Relaxed surfaces of Mg2RhCu3 (R-3m)

Miller indices refer to the conventional cell with roughly a = 4.8 Å, c = 12.8 Å. A slab's termination, or an adsorbate's site, needn't be the most stable one. Unless it was free, the lattice is the bulk crystal's, which may come from another functional.

A (0001) slab (6 Cu, 4 Mg and 2 Rh atoms), relaxed in RPBE with the first 6 atoms held:
12
Lattice="4.9363 0 0 -2.4682 4.275 0 0 0 21.4292" pbc="T T F"
Mg 0 0 6.078
Rh 2.468 1.425 6.478
Mg 0 2.85 6.999
Cu 1.234 0.712 8.629
Cu 3.702 0.712 8.629
Cu 2.468 2.85 8.629
Mg 0 2.85 10.273
Rh 0 0 10.795
Mg 2.468 1.425 11.378
Cu 0 1.449 12.881
Cu -1.214 3.551 12.881
Cu 1.214 3.551 12.881

A (0001) slab with C added as an adsorbate (1 C, 18 Cu, 12 Mg and 6 Rh atoms), relaxed in RPBE with the first 18 atoms held:
37
Lattice="0 8.5499 0 -7.4045 4.275 0 0 0 21.4292" pbc="T T F"
Cu 0 1.449 6.035
Cu -6.149 3.55 6.035
Cu -3.723 3.55 6.035
Cu -1.213 3.55 6.035
Cu -2.468 5.724 6.035
Cu -6.191 7.825 6.035
Cu -3.681 7.825 6.035
Cu -1.255 7.825 6.035
Cu -4.936 9.999 6.035
Mg -2.468 1.425 7.591
Mg -4.936 5.7 7.591
Mg 0 5.7 7.591
Rh 0 0 8.11
Rh -2.468 4.275 8.11
Rh -4.936 8.55 8.11
Mg -4.936 2.85 8.629
Mg 0 2.85 8.629
Mg -2.468 7.125 8.629
Cu -4.936 7.116 10.199
Cu -2.488 2.829 10.295
Cu -6.168 4.991 10.271
Cu -3.704 4.991 10.271
Cu -1.243 4.962 10.294
Cu -6.176 9.23 10.299
Cu -3.697 9.23 10.299
Cu -1.225 9.237 10.294
Cu -7.385 11.378 10.295
Mg -0.048 2.834 11.934
Mg -2.42 7.109 11.934
Mg -4.936 11.274 11.898
Rh -0.045 5.632 12.442
Rh -2.423 9.907 12.442
Rh -4.936 5.757 12.458
Mg -2.552 4.198 12.934
Mg -4.936 8.528 12.892
Mg -7.321 12.748 12.934
C -4.936 4.352 13.542

A (0001) slab with C added as an adsorbate (1 C, 18 Cu, 12 Mg and 6 Rh atoms), relaxed in RPBE with the first 18 atoms held:
37
Lattice="0 8.5499 0 -7.4045 4.275 0 0 0 21.4292" pbc="T T F"
Cu 0 1.449 6.035
Cu -6.149 3.55 6.035
Cu -3.723 3.55 6.035
Cu -1.213 3.55 6.035
Cu -2.468 5.724 6.035
Cu -6.191 7.825 6.035
Cu -3.681 7.825 6.035
Cu -1.255 7.825 6.035
Cu -4.936 9.999 6.035
Mg -2.468 1.425 7.591
Mg -4.936 5.7 7.591
Mg 0 5.7 7.591
Rh 0 0 8.11
Rh -2.468 4.275 8.11
Rh -4.936 8.55 8.11
Mg -4.936 2.85 8.629
Mg 0 2.85 8.629
Mg -2.468 7.125 8.629
Cu -1.248 0.742 10.176
Cu -6.156 5.017 10.176
Cu -1.259 5.034 10.226
Cu -6.145 9.309 10.226
Cu 0 7.149 10.275
Cu -2.508 2.867 10.37
Cu -4.896 7.142 10.37
Cu -3.718 5.008 10.474
Cu -3.686 9.283 10.474
Mg 0 3.077 11.59
Mg -2.346 7.187 11.89
Mg -5.059 11.462 11.89
Rh 0 5.656 12.406
Rh -1.81 1.401 12.606
Rh -5.594 5.676 12.606
Mg -2.38 4.283 12.881
Mg -5.024 8.558 12.881
C 0 1.398 13.063
Mg 0 7.848 13.749

A (0001) slab (18 Cu, 12 Mg and 6 Rh atoms), relaxed in RPBE with the first 18 atoms held:
36
Lattice="0 8.5499 0 -7.4045 4.275 0 0 0 21.4292" pbc="T T F"
Cu 0 1.449 6.035
Cu -6.149 3.55 6.035
Cu -3.723 3.55 6.035
Cu -1.213 3.55 6.035
Cu -2.468 5.724 6.035
Cu -6.191 7.825 6.035
Cu -3.681 7.825 6.035
Cu -1.255 7.825 6.035
Cu -4.936 9.999 6.035
Mg -2.468 1.425 7.591
Mg -4.936 5.7 7.591
Mg 0 5.7 7.591
Rh 0 0 8.11
Rh -2.468 4.275 8.11
Rh -4.936 8.55 8.11
Mg -4.936 2.85 8.629
Mg 0 2.85 8.629
Mg -2.468 7.125 8.629
Cu -2.468 2.839 10.281
Cu -6.17 4.978 10.282
Cu -3.703 4.979 10.278
Cu -1.233 4.978 10.278
Cu -4.936 7.114 10.281
Cu 0 7.115 10.284
Cu -6.171 9.253 10.278
Cu -3.702 9.254 10.278
Cu -1.234 9.253 10.282
Mg 0 2.829 11.912
Mg -2.466 7.11 11.911
Mg -4.938 11.385 11.911
Rh -4.936 5.677 12.435
Rh 0 5.677 12.433
Rh -2.469 9.952 12.435
Mg -2.468 4.257 12.834
Mg -4.937 8.532 12.834
Mg 0 8.531 12.845

A (11-23) slab (24 Cu, 16 Mg and 8 Rh atoms), relaxed in RPBE:
48
Lattice="5.2257 0 0 -0.5627 16.4518 0 0 0 22.9411" pbc="T T F"
Cu 0.909 14.511 7.28
Mg 4.105 1.992 8.126
Cu 1.539 0.284 8.162
Mg 1.154 10.107 8.182
Cu -0.317 12.631 8.238
Cu 3.865 8.226 8.322
Cu 2.642 4.625 8.35
Rh 2.249 12.651 8.406
Mg 3.573 15.208 8.409
Rh -0.061 4.562 8.473
Mg 1.238 6.984 8.682
Cu 1.475 2.606 9.2
Cu 3.756 10.682 9.203
Mg 1.12 14.475 10.096
Cu 0.306 0.673 10.256
Rh 2.942 0.69 10.255
Mg 3.995 6.237 10.306
Rh 0.009 8.847 10.371
Cu 2.602 8.834 10.365
Cu 3.801 12.907 10.423
Cu 1.437 4.746 10.514
Mg 4.111 3.335 10.738
Mg 1.216 11.561 10.73
Cu 3.789 15.218 11.34
Cu 1.437 6.999 11.601
Mg 1.677 2.43 12.203
Mg 4.01 10.656 12.211
Cu 4.352 1.019 12.427
Cu 1.425 9.31 12.518
Rh -0.009 13.37 12.57
Cu 2.624 13.383 12.576
Mg 1.23 15.98 12.635
Cu 0.256 5.092 12.685
Rh 2.846 5.075 12.687
Mg 4.105 7.742 12.845
Cu 4.314 3.159 13.741
Cu 1.469 11.535 13.738
Mg 3.988 15.233 14.259
Rh 0.624 1.203 14.468
Mg 1.652 7.009 14.532
Rh 2.977 9.566 14.535
Cu 3.147 1.14 14.591
Cu 1.36 13.991 14.619
Cu 0.317 9.586 14.703
Mg 1.683 3.773 14.815
Cu 4.249 5.481 14.779
Mg 4.072 12.11 14.759
Cu 4.316 7.706 15.661

A (11-23) slab with C added as an adsorbate (1 C, 24 Cu, 16 Mg and 8 Rh atoms), relaxed in RPBE with the first 27 atoms held:
49
Lattice="5.2257 0 0 -0.5627 16.4518 0 0 0 22.9411" pbc="T T F"
Cu 0.909 14.511 6.03
Cu 1.539 0.284 6.912
Mg 4.105 1.992 6.876
Mg 1.154 10.107 6.932
Cu -0.317 12.631 6.988
Cu 2.642 4.625 7.1
Cu 3.865 8.226 7.072
Rh -0.061 4.562 7.223
Rh 2.249 12.651 7.156
Mg 3.573 15.208 7.159
Mg 1.238 6.984 7.432
Cu 1.475 2.606 7.95
Cu 3.756 10.682 7.953
Mg 1.12 14.475 8.846
Cu 0.306 0.673 9.006
Rh 2.942 0.69 9.005
Mg 3.995 6.237 9.056
Rh 0.009 8.847 9.121
Cu 2.602 8.834 9.115
Cu 3.801 12.907 9.173
Cu 1.437 4.746 9.264
Mg 4.111 3.335 9.488
Mg 1.216 11.561 9.48
Cu 3.789 15.218 10.09
Cu 1.437 6.999 10.351
Mg 1.677 2.43 10.953
Mg 4.01 10.656 10.961
Cu 4.338 1.044 11.193
Cu 1.429 9.326 11.272
Rh 0.002 13.332 11.321
Cu 2.627 13.374 11.343
Mg 1.243 15.967 11.272
Cu 0.238 5.072 11.44
Rh 2.827 5.075 11.446
Mg 4.113 7.741 11.599
Cu 1.494 11.571 12.549
Cu 4.27 3.15 12.553
Mg 4.024 15.19 13.009
Rh 0.674 1.115 13.238
Mg 1.654 7.009 13.289
Rh 2.983 9.564 13.293
Cu 1.366 14.229 13.376
Cu 3.266 1.029 13.47
Cu 4.233 5.477 13.54
Cu 0.331 9.587 13.457
Mg 4.122 12.073 13.512
Mg 1.644 3.759 13.595
C 1.24 16.139 13.696
Cu 4.321 7.707 14.412

A (10-11) slab (12 Cu, 8 Mg and 4 Rh atoms), relaxed in RPBE:
24
Lattice="4.9363 0 0 0 9.2121 0 0 0 22.4705" pbc="T T F"
Cu 2.468 6.062 7.143
Mg 0 4.657 7.867
Mg 2.468 0.022 7.954
Cu 1.224 2.308 9.14
Cu 3.712 2.308 9.14
Cu 1.238 6.949 9.144
Cu 3.698 6.949 9.144
Rh 2.468 4.631 9.191
Rh 0 0.037 9.303
Mg 0 4.542 10.799
Mg 2.468 9.131 10.824
Cu 2.468 3.008 11.22
Cu 0 7.526 11.25
Mg 0 1.404 11.646
Mg 2.468 5.993 11.672
Rh 2.468 1.285 13.167
Cu 1.23 3.586 13.326
Cu 3.706 3.586 13.326
Rh 0 5.904 13.28
Cu 1.244 8.226 13.33
Cu 3.692 8.226 13.33
Mg 0 1.3 14.516
Mg 2.468 5.877 14.603
Cu 0 4.473 15.327

A (10-11) slab with C added as an adsorbate (1 C, 24 Cu, 16 Mg and 8 Rh atoms), relaxed in RPBE with the first 30 atoms held:
49
Lattice="-9.8726 0 0 -4.9363 -9.2121 0 0 0 22.4705" pbc="T T F"
Cu -7.404 -3.15 5.893
Cu -2.468 -3.15 5.893
Mg -9.873 -4.555 6.617
Mg -4.936 -4.555 6.617
Mg -12.341 -9.19 6.704
Mg -7.404 -9.19 6.704
Cu -11.097 -6.904 7.89
Cu -8.648 -6.904 7.89
Cu -6.161 -6.904 7.89
Cu -3.712 -6.904 7.89
Rh -7.404 -4.581 7.941
Rh -2.468 -4.581 7.941
Cu -8.635 -2.263 7.894
Cu -6.174 -2.263 7.894
Cu -3.698 -2.263 7.894
Cu -1.238 -2.263 7.894
Rh -9.873 -9.175 8.053
Rh -4.936 -9.175 8.053
Mg -9.873 -4.67 9.549
Mg -4.936 -4.67 9.549
Mg -7.404 -0.081 9.574
Mg -2.468 -0.081 9.574
Cu -12.341 -6.204 9.97
Cu -7.404 -6.204 9.97
Cu -9.873 -1.686 10
Cu -4.936 -1.686 10
Mg -9.873 -7.808 10.396
Mg -4.936 -7.808 10.396
Mg -7.404 -3.219 10.422
Mg -2.468 -3.219 10.422
Rh -12.341 -7.93 11.928
Rh -7.404 -7.899 12.031
Rh -9.866 -3.322 12.03
Rh -4.943 -3.322 12.03
Cu -11.107 -5.631 12.074
Cu -8.639 -5.628 12.074
Cu -6.17 -5.628 12.074
Cu -3.702 -5.631 12.074
Cu -8.619 -0.994 12.075
Cu -6.19 -0.994 12.075
Cu -3.728 -1.077 12.16
Cu -1.208 -1.077 12.16
C -2.468 -0.068 13.233
Mg -9.936 -7.887 13.308
Mg -4.873 -7.887 13.308
Mg -7.404 -3.321 13.342
Mg -2.468 -3.352 13.375
Cu -9.874 -4.783 14.065
Cu -4.935 -4.783 14.065

A (10-11) slab with C added as an adsorbate (1 C, 24 Cu, 16 Mg and 8 Rh atoms), relaxed in RPBE with the first 30 atoms held:
49
Lattice="-9.8726 0 0 -4.9363 -9.2121 0 0 0 22.4705" pbc="T T F"
Cu -7.404 -3.15 5.893
Cu -2.468 -3.15 5.893
Mg -9.873 -4.555 6.617
Mg -4.936 -4.555 6.617
Mg -12.341 -9.19 6.704
Mg -7.404 -9.19 6.704
Cu -11.097 -6.904 7.89
Cu -8.648 -6.904 7.89
Cu -6.161 -6.904 7.89
Cu -3.712 -6.904 7.89
Rh -7.404 -4.581 7.941
Rh -2.468 -4.581 7.941
Cu -8.635 -2.263 7.894
Cu -6.174 -2.263 7.894
Cu -3.698 -2.263 7.894
Cu -1.238 -2.263 7.894
Rh -9.873 -9.175 8.053
Rh -4.936 -9.175 8.053
Mg -9.873 -4.67 9.549
Mg -4.936 -4.67 9.549
Mg -7.404 -0.081 9.574
Mg -2.468 -0.081 9.574
Cu -12.341 -6.204 9.97
Cu -7.404 -6.204 9.97
Cu -9.873 -1.686 10
Cu -4.936 -1.686 10
Mg -9.873 -7.808 10.396
Mg -4.936 -7.808 10.396
Mg -7.404 -3.219 10.422
Mg -2.468 -3.219 10.422
Rh -7.308 -7.854 11.901
Rh -12.197 -7.957 12.007
Cu -11.095 -5.526 12.045
Cu -8.599 -5.48 11.982
Rh -4.908 -3.323 12.018
Rh -9.897 -3.246 12.037
Cu -3.667 -5.652 12.097
Cu -6.126 -5.59 12.056
Cu -6.43 -1.296 12.124
Cu -1.451 -1.005 12.059
Cu -8.835 -0.862 12.088
Cu -3.997 -0.695 12.227
C -10.606 -8.813 12.492
Mg -4.971 -7.825 13.292
Mg -2.504 -3.262 13.336
Mg -7.404 -3.439 13.398
Mg -9.323 -7.409 13.585
Cu -4.895 -4.755 14.08
Cu -9.835 -4.714 14.069

A (10-11) slab with C added as an adsorbate (1 C, 24 Cu, 16 Mg and 8 Rh atoms), relaxed in RPBE with the first 30 atoms held:
49
Lattice="-9.8726 0 0 -4.9363 -9.2121 0 0 0 22.4705" pbc="T T F"
Cu -7.404 -3.15 5.893
Cu -2.468 -3.15 5.893
Mg -9.873 -4.555 6.617
Mg -4.936 -4.555 6.617
Mg -12.341 -9.19 6.704
Mg -7.404 -9.19 6.704
Cu -11.097 -6.904 7.89
Cu -8.648 -6.904 7.89
Cu -6.161 -6.904 7.89
Cu -3.712 -6.904 7.89
Rh -7.404 -4.581 7.941
Rh -2.468 -4.581 7.941
Cu -8.635 -2.263 7.894
Cu -6.174 -2.263 7.894
Cu -3.698 -2.263 7.894
Cu -1.238 -2.263 7.894
Rh -9.873 -9.175 8.053
Rh -4.936 -9.175 8.053
Mg -9.873 -4.67 9.549
Mg -4.936 -4.67 9.549
Mg -7.404 -0.081 9.574
Mg -2.468 -0.081 9.574
Cu -12.341 -6.204 9.97
Cu -7.404 -6.204 9.97
Cu -9.873 -1.686 10
Cu -4.936 -1.686 10
Mg -9.873 -7.808 10.396
Mg -4.936 -7.808 10.396
Mg -7.404 -3.219 10.422
Mg -2.468 -3.219 10.422
Rh -7.457 -7.916 11.895
Cu -3.664 -5.409 11.859
Cu -6.185 -5.587 12.044
Rh -9.849 -3.262 12.03
Cu -8.63 -5.602 12.091
Cu -11.059 -5.537 12.055
Rh -4.971 -3.263 12.087
Cu -3.713 -0.969 12.095
Cu -1.265 -0.988 12.058
Cu -8.631 -0.942 12.053
Cu -6.195 -0.887 12.079
Rh -12.47 -7.782 12.224
Mg -9.849 -7.861 13.283
Mg -5.265 -8.048 13.388
C -13.325 -6.674 13.428
Mg -7.368 -3.311 13.366
Mg -2.46 -3.246 13.36
Cu -4.625 -5.181 13.995
Cu -9.85 -4.677 14.083
